Relaxed surfaces of Ni8Ir (I4/mmm)

Miller indices refer to the conventional cell with roughly a = 7.6 Å, c = 3.6 Å. A slab's termination, or an adsorbate's site, needn't be the most stable one. Unless it was free, the lattice is the bulk crystal's, which may come from another functional.

A (301) slab (5 Ir and 40 Ni atoms, net moment 33.2 μB), relaxed in RPBE:
45
Lattice="7.6359 0 0 3.818 6.6289 0 0 0 22.6671" pbc="T T F"
Ni 2.55 1.459 7.206
Ni 5.086 1.459 7.206
Ni 7.636 1.496 7.195
Ir 3.818 3.655 7.204
Ni 6.372 3.68 7.218
Ni 8.9 3.68 7.218
Ni 5.112 5.875 7.185
Ni 7.636 5.885 7.24
Ni 10.16 5.875 7.185
Ir 3.818 6.626 9.217
Ni 2.56 0 9.266
Ni 5.076 0 9.266
Ni 1.286 2.213 9.251
Ni 3.818 2.194 9.261
Ni 6.35 2.213 9.251
Ni 5.1 4.415 9.265
Ni 7.636 4.432 9.251
Ni 10.172 4.415 9.265
Ni 1.277 0.739 11.331
Ni 6.359 0.739 11.331
Ni 3.818 0.751 11.327
Ni 2.561 2.953 11.334
Ni 5.075 2.953 11.334
Ir 7.636 2.953 11.334
Ni 3.818 5.156 11.34
Ni 6.359 5.168 11.336
Ni 8.913 5.168 11.336
Ni 2.536 1.491 13.402
Ni 5.1 1.491 13.402
Ni 7.636 1.475 13.416
Ni 3.818 3.713 13.406
Ni 6.35 3.693 13.416
Ni 8.922 3.693 13.416
Ni 5.076 5.906 13.401
Ni 10.195 5.906 13.401
Ir 7.636 5.91 13.45
Ni 7.636 0.022 15.427
Ni 6.372 2.226 15.449
Ni 8.9 2.226 15.449
Ni 2.524 0.031 15.482
Ni 5.112 0.031 15.482
Ir 3.818 2.251 15.464
Ni 5.086 4.447 15.461
Ni 7.636 4.41 15.472
Ni 10.186 4.447 15.461

A (301) slab with H added as an adsorbate (1 H, 5 Ir and 40 Ni atoms, net moment 32.2 μB), relaxed in RPBE with the first 27 atoms held:
46
Lattice="7.6359 0 0 3.818 6.6289 0 0 0 22.6671" pbc="T T F"
Ni 7.636 1.496 5.945
Ni 5.112 5.875 5.935
Ni 10.16 5.875 5.935
Ni 2.55 1.459 5.956
Ni 5.086 1.459 5.956
Ir 3.818 3.655 5.954
Ni 6.372 3.68 5.968
Ni 8.9 3.68 5.968
Ni 7.636 5.885 5.99
Ni 2.56 0 8.016
Ni 5.076 0 8.016
Ni 1.286 2.213 8.001
Ni 3.818 2.194 8.011
Ni 6.35 2.213 8.001
Ni 5.1 4.415 8.015
Ni 7.636 4.432 8.001
Ni 10.172 4.415 8.015
Ir 3.818 6.626 7.967
Ni 1.277 0.739 10.081
Ni 6.359 0.739 10.081
Ni 3.818 0.751 10.077
Ni 2.561 2.953 10.084
Ni 5.075 2.953 10.084
Ir 7.636 2.953 10.084
Ni 3.818 5.156 10.09
Ni 6.359 5.168 10.086
Ni 8.913 5.168 10.086
Ni 3.817 3.71 12.149
Ni 5.077 5.906 12.148
Ni 10.194 5.906 12.148
Ni 2.53 1.488 12.158
Ni 5.105 1.488 12.158
Ni 7.635 1.473 12.161
Ni 6.348 3.691 12.159
Ni 8.922 3.691 12.159
Ir 7.635 5.904 12.206
Ni 2.523 0.03 14.231
Ni 5.111 0.03 14.231
Ni 7.635 0.006 14.172
Ir 3.817 2.249 14.205
Ni 6.36 2.223 14.235
Ni 8.91 2.223 14.235
Ni 2.562 4.449 14.202
Ni 5.073 4.449 14.202
Ni 7.635 4.413 14.235
H 7.635 2.917 15.133

A (301) slab with H added as an adsorbate (1 H, 5 Ir and 40 Ni atoms, net moment 32.3 μB), relaxed in RPBE with the first 27 atoms held:
46
Lattice="7.6359 0 0 3.818 6.6289 0 0 0 22.6671" pbc="T T F"
Ni 7.636 1.496 5.945
Ni 5.112 5.875 5.935
Ni 10.16 5.875 5.935
Ni 2.55 1.459 5.956
Ni 5.086 1.459 5.956
Ir 3.818 3.655 5.954
Ni 6.372 3.68 5.968
Ni 8.9 3.68 5.968
Ni 7.636 5.885 5.99
Ni 2.56 0 8.016
Ni 5.076 0 8.016
Ni 1.286 2.213 8.001
Ni 3.818 2.194 8.011
Ni 6.35 2.213 8.001
Ni 5.1 4.415 8.015
Ni 7.636 4.432 8.001
Ni 10.172 4.415 8.015
Ir 3.818 6.626 7.967
Ni 1.277 0.739 10.081
Ni 6.359 0.739 10.081
Ni 3.818 0.751 10.077
Ni 2.561 2.953 10.084
Ni 5.075 2.953 10.084
Ir 7.636 2.953 10.084
Ni 3.818 5.156 10.09
Ni 6.359 5.168 10.086
Ni 8.913 5.168 10.086
Ni 3.818 3.716 12.148
Ni 2.532 1.49 12.153
Ni 5.103 1.49 12.153
Ni 7.636 1.473 12.156
Ni 6.351 3.689 12.168
Ni 8.92 3.689 12.168
Ni 5.075 5.908 12.153
Ir 7.636 5.909 12.199
Ni 10.197 5.908 12.153
Ni 2.538 0.025 14.231
Ni 5.098 0.025 14.231
Ni 7.636 0.027 14.207
Ni 6.365 2.225 14.237
Ni 8.907 2.225 14.237
Ir 3.818 2.258 14.201
Ni 5.082 4.445 14.204
Ni 7.636 4.425 14.221
Ni 10.19 4.445 14.204
H 7.636 1.497 15.122

A (301) slab with H added as an adsorbate (1 H, 5 Ir and 40 Ni atoms, net moment 32.4 μB), relaxed in RPBE with the first 27 atoms held:
46
Lattice="7.6359 0 0 3.818 6.6289 0 0 0 22.6671" pbc="T T F"
Ni 7.636 1.496 5.945
Ni 5.112 5.875 5.935
Ni 10.16 5.875 5.935
Ni 2.55 1.459 5.956
Ni 5.086 1.459 5.956
Ir 3.818 3.655 5.954
Ni 6.372 3.68 5.968
Ni 8.9 3.68 5.968
Ni 7.636 5.885 5.99
Ni 2.56 0 8.016
Ni 5.076 0 8.016
Ni 1.286 2.213 8.001
Ni 3.818 2.194 8.011
Ni 6.35 2.213 8.001
Ni 5.1 4.415 8.015
Ni 7.636 4.432 8.001
Ni 10.172 4.415 8.015
Ir 3.818 6.626 7.967
Ni 1.277 0.739 10.081
Ni 6.359 0.739 10.081
Ni 3.818 0.751 10.077
Ni 2.561 2.953 10.084
Ni 5.075 2.953 10.084
Ir 7.636 2.953 10.084
Ni 3.818 5.156 10.09
Ni 6.359 5.168 10.086
Ni 8.913 5.168 10.086
Ni 2.535 1.49 12.14
Ni 5.1 1.497 12.157
Ni 7.634 1.479 12.168
Ni 3.822 3.708 12.162
Ni 6.355 3.698 12.16
Ni 8.927 3.695 12.162
Ni 5.078 5.903 12.155
Ir 7.637 5.917 12.195
Ni 10.197 5.907 12.15
Ni 2.527 0.038 14.222
Ni 5.12 0.024 14.228
Ni 7.642 0.024 14.175
Ir 3.804 2.24 14.246
Ni 6.399 2.224 14.212
Ni 8.908 2.229 14.188
Ni 7.66 4.424 14.213
Ni 5.099 4.473 14.226
Ni 10.189 4.454 14.208
H 5.088 2.96 15.22

A (301) slab with O added as an adsorbate (5 Ir, 40 Ni and 1 O atoms, net moment 31.8 μB), relaxed in RPBE with the first 27 atoms held:
46
Lattice="7.6359 0 0 3.818 6.6289 0 0 0 22.6671" pbc="T T F"
Ni 7.636 1.496 5.945
Ni 5.112 5.875 5.935
Ni 10.16 5.875 5.935
Ni 2.55 1.459 5.956
Ni 5.086 1.459 5.956
Ir 3.818 3.655 5.954
Ni 6.372 3.68 5.968
Ni 8.9 3.68 5.968
Ni 7.636 5.885 5.99
Ni 2.56 0 8.016
Ni 5.076 0 8.016
Ni 1.286 2.213 8.001
Ni 3.818 2.194 8.011
Ni 6.35 2.213 8.001
Ni 5.1 4.415 8.015
Ni 7.636 4.432 8.001
Ni 10.172 4.415 8.015
Ir 3.818 6.626 7.967
Ni 1.277 0.739 10.081
Ni 6.359 0.739 10.081
Ni 3.818 0.751 10.077
Ni 2.561 2.953 10.084
Ni 5.075 2.953 10.084
Ir 7.636 2.953 10.084
Ni 3.818 5.156 10.09
Ni 6.359 5.168 10.086
Ni 8.913 5.168 10.086
Ni 3.818 3.71 12.137
Ni 5.081 5.912 12.137
Ni 10.191 5.912 12.137
Ni 2.526 1.494 12.165
Ni 5.11 1.494 12.165
Ni 7.636 1.477 12.163
Ni 6.354 3.69 12.164
Ni 8.918 3.69 12.164
Ir 7.636 5.901 12.206
Ni 2.528 0.03 14.219
Ni 5.108 0.03 14.219
Ir 3.818 2.253 14.192
Ni 2.587 4.467 14.187
Ni 5.049 4.467 14.187
Ni 3.818 6.607 14.156
Ni 1.297 2.203 14.311
Ni 6.339 2.203 14.311
Ni 7.636 4.463 14.31
O 7.636 2.953 15.375

A (301) slab with O added as an adsorbate (5 Ir, 40 Ni and 1 O atoms, net moment 32.7 μB), relaxed in RPBE with the first 27 atoms held:
46
Lattice="7.6359 0 0 3.818 6.6289 0 0 0 22.6671" pbc="T T F"
Ni 7.636 1.496 5.945
Ni 5.112 5.875 5.935
Ni 10.16 5.875 5.935
Ni 2.55 1.459 5.956
Ni 5.086 1.459 5.956
Ir 3.818 3.655 5.954
Ni 6.372 3.68 5.968
Ni 8.9 3.68 5.968
Ni 7.636 5.885 5.99
Ni 2.56 0 8.016
Ni 5.076 0 8.016
Ni 1.286 2.213 8.001
Ni 3.818 2.194 8.011
Ni 6.35 2.213 8.001
Ni 5.1 4.415 8.015
Ni 7.636 4.432 8.001
Ni 10.172 4.415 8.015
Ir 3.818 6.626 7.967
Ni 1.277 0.739 10.081
Ni 6.359 0.739 10.081
Ni 3.818 0.751 10.077
Ni 2.561 2.953 10.084
Ni 5.075 2.953 10.084
Ir 7.636 2.953 10.084
Ni 3.818 5.156 10.09
Ni 6.359 5.168 10.086
Ni 8.913 5.168 10.086
Ni 7.636 1.468 12.145
Ni 3.818 3.715 12.138
Ni 2.529 1.499 12.153
Ni 5.107 1.499 12.153
Ni 6.349 3.682 12.176
Ni 8.923 3.682 12.176
Ni 5.068 5.907 12.156
Ir 7.636 5.909 12.178
Ni 10.204 5.907 12.156
Ni 2.562 0.01 14.215
Ni 5.074 0.01 14.215
Ir 3.818 2.262 14.195
Ni 5.081 4.443 14.198
Ni 10.191 4.443 14.198
Ni 7.636 4.455 14.21
Ni 1.294 2.24 14.311
Ni 6.342 2.24 14.311
Ni 3.818 6.622 14.261
O 7.636 1.467 15.393

A (301) slab with O added as an adsorbate (5 Ir, 40 Ni and 1 O atoms, net moment 31.7 μB), relaxed in RPBE with the first 27 atoms held:
46
Lattice="7.6359 0 0 3.818 6.6289 0 0 0 22.6671" pbc="T T F"
Ni 7.636 1.496 5.945
Ni 5.112 5.875 5.935
Ni 10.16 5.875 5.935
Ni 2.55 1.459 5.956
Ni 5.086 1.459 5.956
Ir 3.818 3.655 5.954
Ni 6.372 3.68 5.968
Ni 8.9 3.68 5.968
Ni 7.636 5.885 5.99
Ni 2.56 0 8.016
Ni 5.076 0 8.016
Ni 1.286 2.213 8.001
Ni 3.818 2.194 8.011
Ni 6.35 2.213 8.001
Ni 5.1 4.415 8.015
Ni 7.636 4.432 8.001
Ni 10.172 4.415 8.015
Ir 3.818 6.626 7.967
Ni 1.277 0.739 10.081
Ni 6.359 0.739 10.081
Ni 3.818 0.751 10.077
Ni 2.561 2.953 10.084
Ni 5.075 2.953 10.084
Ir 7.636 2.953 10.084
Ni 3.818 5.156 10.09
Ni 6.359 5.168 10.086
Ni 8.913 5.168 10.086
Ni 5.091 1.494 12.142
Ni 5.066 5.914 12.143
Ni 2.544 1.501 12.157
Ni 7.644 1.484 12.176
Ni 3.816 3.698 12.157
Ni 6.348 3.695 12.152
Ni 8.924 3.694 12.162
Ir 7.638 5.915 12.185
Ni 10.192 5.895 12.166
Ni 7.61 0.033 14.166
Ni 5.087 0.059 14.211
Ni 6.337 2.234 14.173
Ni 7.572 4.442 14.208
Ni 5.093 4.475 14.18
Ni 6.316 6.627 14.206
Ir 3.836 2.239 14.292
Ni 8.837 2.23 14.276
Ni 10.143 4.498 14.292
O 2.452 3.01 15.456

A (301) slab with S added as an adsorbate (5 Ir, 40 Ni and 1 S atoms, net moment 31.2 μB), relaxed in RPBE with the first 27 atoms held:
46
Lattice="7.6359 0 0 3.818 6.6289 0 0 0 22.6671" pbc="T T F"
Ni 7.636 1.496 5.945
Ni 5.112 5.875 5.935
Ni 10.16 5.875 5.935
Ni 2.55 1.459 5.956
Ni 5.086 1.459 5.956
Ir 3.818 3.655 5.954
Ni 6.372 3.68 5.968
Ni 8.9 3.68 5.968
Ni 7.636 5.885 5.99
Ni 2.56 0 8.016
Ni 5.076 0 8.016
Ni 1.286 2.213 8.001
Ni 3.818 2.194 8.011
Ni 6.35 2.213 8.001
Ni 5.1 4.415 8.015
Ni 7.636 4.432 8.001
Ni 10.172 4.415 8.015
Ir 3.818 6.626 7.967
Ni 1.277 0.739 10.081
Ni 6.359 0.739 10.081
Ni 3.818 0.751 10.077
Ni 2.561 2.953 10.084
Ni 5.075 2.953 10.084
Ir 7.636 2.953 10.084
Ni 3.818 5.156 10.09
Ni 6.359 5.168 10.086
Ni 8.913 5.168 10.086
Ni 5.092 1.492 12.131
Ni 5.068 5.912 12.148
Ni 10.189 5.904 12.15
Ni 2.541 1.506 12.17
Ni 7.636 1.478 12.16
Ni 3.809 3.699 12.17
Ni 6.346 3.697 12.156
Ni 8.92 3.695 12.162
Ir 7.633 5.915 12.191
Ni 2.502 0.008 14.217
Ni 7.609 0.033 14.162
Ni 5.094 0.055 14.21
Ni 6.343 2.233 14.167
Ni 8.822 2.217 14.249
Ni 7.588 4.438 14.221
Ni 5.09 4.47 14.19
Ir 3.842 2.236 14.299
Ni 10.152 4.519 14.264
S 2.392 3.041 15.846

A (301) slab with S added as an adsorbate (5 Ir, 40 Ni and 1 S atoms, net moment 31.4 μB), relaxed in RPBE with the first 27 atoms held:
46
Lattice="7.6359 0 0 3.818 6.6289 0 0 0 22.6671" pbc="T T F"
Ni 7.636 1.496 5.945
Ni 5.112 5.875 5.935
Ni 10.16 5.875 5.935
Ni 2.55 1.459 5.956
Ni 5.086 1.459 5.956
Ir 3.818 3.655 5.954
Ni 6.372 3.68 5.968
Ni 8.9 3.68 5.968
Ni 7.636 5.885 5.99
Ni 2.56 0 8.016
Ni 5.076 0 8.016
Ni 1.286 2.213 8.001
Ni 3.818 2.194 8.011
Ni 6.35 2.213 8.001
Ni 5.1 4.415 8.015
Ni 7.636 4.432 8.001
Ni 10.172 4.415 8.015
Ir 3.818 6.626 7.967
Ni 1.277 0.739 10.081
Ni 6.359 0.739 10.081
Ni 3.818 0.751 10.077
Ni 2.561 2.953 10.084
Ni 5.075 2.953 10.084
Ir 7.636 2.953 10.084
Ni 3.818 5.156 10.09
Ni 6.359 5.168 10.086
Ni 8.913 5.168 10.086
Ni 3.818 3.714 12.144
Ni 5.078 5.909 12.145
Ni 10.194 5.909 12.145
Ni 2.531 1.494 12.157
Ni 5.105 1.494 12.157
Ni 7.636 1.479 12.168
Ni 6.356 3.69 12.167
Ni 8.916 3.69 12.167
Ir 7.636 5.908 12.192
Ni 2.529 0.024 14.217
Ni 5.107 0.024 14.217
Ir 3.818 2.244 14.19
Ni 2.576 4.452 14.203
Ni 5.06 4.452 14.203
Ni 3.818 6.614 14.173
Ni 1.304 2.192 14.281
Ni 6.332 2.192 14.281
Ni 7.636 4.457 14.283
S 7.636 2.942 15.818

A (301) slab with S added as an adsorbate (5 Ir, 40 Ni and 1 S atoms, net moment 30.9 μB), relaxed in RPBE with the first 27 atoms held:
46
Lattice="7.6359 0 0 3.818 6.6289 0 0 0 22.6671" pbc="T T F"
Ni 7.636 1.496 5.945
Ni 5.112 5.875 5.935
Ni 10.16 5.875 5.935
Ni 2.55 1.459 5.956
Ni 5.086 1.459 5.956
Ir 3.818 3.655 5.954
Ni 6.372 3.68 5.968
Ni 8.9 3.68 5.968
Ni 7.636 5.885 5.99
Ni 2.56 0 8.016
Ni 5.076 0 8.016
Ni 1.286 2.213 8.001
Ni 3.818 2.194 8.011
Ni 6.35 2.213 8.001
Ni 5.1 4.415 8.015
Ni 7.636 4.432 8.001
Ni 10.172 4.415 8.015
Ir 3.818 6.626 7.967
Ni 1.277 0.739 10.081
Ni 6.359 0.739 10.081
Ni 3.818 0.751 10.077
Ni 2.561 2.953 10.084
Ni 5.075 2.953 10.084
Ir 7.636 2.953 10.084
Ni 3.818 5.156 10.09
Ni 6.359 5.168 10.086
Ni 8.913 5.168 10.086
Ni 5.085 1.488 12.149
Ni 10.192 5.904 12.141
Ni 2.547 1.499 12.153
Ni 7.641 1.473 12.159
Ni 3.81 3.697 12.152
Ni 6.343 3.687 12.151
Ni 8.914 3.684 12.164
Ni 5.083 5.91 12.151
Ir 7.626 5.914 12.198
Ni 5.135 0.014 14.207
Ni 7.613 0 14.163
Ni 6.37 2.222 14.176
Ni 8.843 2.237 14.248
Ni 5.084 4.443 14.188
Ni 7.63 4.408 14.209
Ni 10.183 4.468 14.178
Ir 3.88 2.275 14.31
Ni 6.323 6.598 14.288
S 2.438 1.472 15.857
